Relaxed surfaces of Mo2TiB2 (P4/mbm)

Miller indices refer to the conventional cell with roughly a = 6.0 Å, c = 3.1 Å. A slab's termination, or an adsorbate's site, needn't be the most stable one. Unless it was free, the lattice is the bulk crystal's, which may come from another functional.

A (201) slab (16 B, 16 Mo and 8 Ti atoms), relaxed in RPBE:
40
Lattice="6.0185 0 0 0 8.7505 0 0 0 22.2149" pbc="T T F"
B 3.654 3.894 7.477
B 5.374 8.269 7.477
Mo 4.179 1.558 7.667
Ti 5.976 3.452 7.711
Mo 4.849 5.933 7.667
Ti 3.052 7.827 7.711
B 2.338 2.947 8.124
B 0.671 7.322 8.124
Mo 1.011 0.931 8.25
Mo 1.998 5.306 8.25
B 5.363 1.859 9.557
B 3.665 6.235 9.557
Mo 4.075 3.858 9.762
Mo 4.953 8.233 9.762
Ti 3.014 1.376 9.968
Ti 6.014 5.752 9.968
Mo 1.066 3.281 10.321
Mo 1.943 7.656 10.321
B 0.652 0.926 10.493
B 2.357 5.301 10.493
B 5.366 4.157 11.722
B 3.661 8.532 11.722
Mo 4.952 1.802 11.894
Mo 4.075 6.177 11.894
Ti 3.005 3.706 12.247
Ti 0.004 8.081 12.247
Mo 1.944 1.224 12.453
Mo 1.065 5.6 12.453
B 0.655 3.223 12.658
B 2.354 7.598 12.658
Mo 5.007 4.152 13.965
Mo 4.02 8.527 13.965
B 3.681 2.135 14.091
B 5.347 6.511 14.091
Ti 0.042 1.63 14.504
Mo 1.839 3.525 14.548
Ti 2.967 6.006 14.504
Mo 1.17 7.9 14.548
B 2.364 1.188 14.738
B 0.645 5.564 14.738

A (201) slab with C added as an adsorbate (16 B, 1 C, 16 Mo and 8 Ti atoms), relaxed in RPBE with the first 20 atoms held:
41
Lattice="6.0185 0 0 0 8.7505 0 0 0 22.2149" pbc="T T F"
B 3.654 3.894 6.227
B 5.374 8.269 6.227
Mo 4.179 1.558 6.417
Mo 4.849 5.933 6.417
Ti 5.976 3.452 6.461
Ti 3.052 7.827 6.461
B 2.338 2.947 6.874
B 0.671 7.322 6.874
Mo 1.011 0.931 7
Mo 1.998 5.306 7
B 5.363 1.859 8.307
B 3.665 6.235 8.307
Mo 4.075 3.858 8.512
Mo 4.953 8.233 8.512
Ti 3.014 1.376 8.718
Ti 6.014 5.752 8.718
Mo 1.066 3.281 9.071
Mo 1.943 7.656 9.071
B 0.652 0.926 9.243
B 2.357 5.301 9.243
B 5.382 4.159 10.453
B 3.662 8.531 10.47
Mo 4.972 1.805 10.648
Mo 4.068 6.179 10.64
Ti 3.02 3.692 10.932
Ti 0.008 8.075 11.009
Mo 1.946 1.227 11.209
Mo 1.06 5.577 11.242
B 0.669 3.22 11.401
B 2.348 7.591 11.413
Mo 4.025 8.503 12.712
B 3.69 2.085 12.78
Mo 4.983 4.115 12.753
B 5.36 6.512 12.814
Mo 1.901 3.524 13.287
Ti 2.978 6.027 13.262
Mo 1.18 7.894 13.325
Ti 0.039 1.669 13.368
B 2.35 1.184 13.477
B 0.592 5.504 13.63
C 0.236 3.985 14.279

A (201) slab with C added as an adsorbate (16 B, 1 C, 16 Mo and 8 Ti atoms), relaxed in RPBE with the first 20 atoms held:
41
Lattice="6.0185 0 0 0 8.7505 0 0 0 22.2149" pbc="T T F"
B 3.654 3.894 6.227
B 5.374 8.269 6.227
Mo 4.179 1.558 6.417
Mo 4.849 5.933 6.417
Ti 5.976 3.452 6.461
Ti 3.052 7.827 6.461
B 2.338 2.947 6.874
B 0.671 7.322 6.874
Mo 1.011 0.931 7
Mo 1.998 5.306 7
B 5.363 1.859 8.307
B 3.665 6.235 8.307
Mo 4.075 3.858 8.512
Mo 4.953 8.233 8.512
Ti 3.014 1.376 8.718
Ti 6.014 5.752 8.718
Mo 1.066 3.281 9.071
Mo 1.943 7.656 9.071
B 0.652 0.926 9.243
B 2.357 5.301 9.243
B 5.369 4.159 10.458
B 3.644 8.532 10.46
Mo 4.957 1.804 10.635
Mo 4.067 6.167 10.619
Ti 2.974 3.734 10.958
Ti 0.009 8.053 10.98
Mo 1.078 5.608 11.208
Mo 1.931 1.191 11.322
B 0.643 3.223 11.422
B 2.353 7.583 11.421
B 3.661 2.237 12.537
Mo 5.031 4.182 12.684
Mo 4.101 8.422 12.671
B 5.374 6.489 12.864
Mo 1.795 3.463 13.328
Ti 2.989 6.001 13.265
Mo 1.117 7.927 13.321
Ti 5.616 1.648 13.473
B 0.698 5.551 13.485
B 2.926 1.205 13.702
C 1.47 1.343 13.948

A (201) slab with O added as an adsorbate (16 B, 16 Mo, 1 O and 8 Ti atoms), relaxed in RPBE with the first 20 atoms held:
41
Lattice="6.0185 0 0 0 8.7505 0 0 0 22.2149" pbc="T T F"
B 3.654 3.894 6.227
B 5.374 8.269 6.227
Mo 4.179 1.558 6.417
Mo 4.849 5.933 6.417
Ti 5.976 3.452 6.461
Ti 3.052 7.827 6.461
B 2.338 2.947 6.874
B 0.671 7.322 6.874
Mo 1.011 0.931 7
Mo 1.998 5.306 7
B 5.363 1.859 8.307
B 3.665 6.235 8.307
Mo 4.075 3.858 8.512
Mo 4.953 8.233 8.512
Ti 3.014 1.376 8.718
Ti 6.014 5.752 8.718
Mo 1.066 3.281 9.071
Mo 1.943 7.656 9.071
B 0.652 0.926 9.243
B 2.357 5.301 9.243
B 5.369 4.151 10.467
B 3.656 8.533 10.482
Mo 4.072 6.186 10.649
Mo 4.951 1.796 10.655
Ti 3.005 3.71 10.987
Ti 6.014 8.079 10.982
Mo 1.962 1.21 11.212
Mo 1.075 5.616 11.206
B 0.659 3.226 11.415
B 2.343 7.597 11.401
Mo 5.014 4.142 12.705
B 5.35 6.414 12.731
B 3.653 2.156 12.781
Mo 4.012 8.513 12.8
Ti 2.967 5.998 13.249
Ti 0.028 1.638 13.323
Mo 1.845 3.553 13.299
Mo 1.102 7.923 13.301
B 2.345 1.217 13.455
B 0.654 5.571 13.486
O 5.463 0.073 14.281
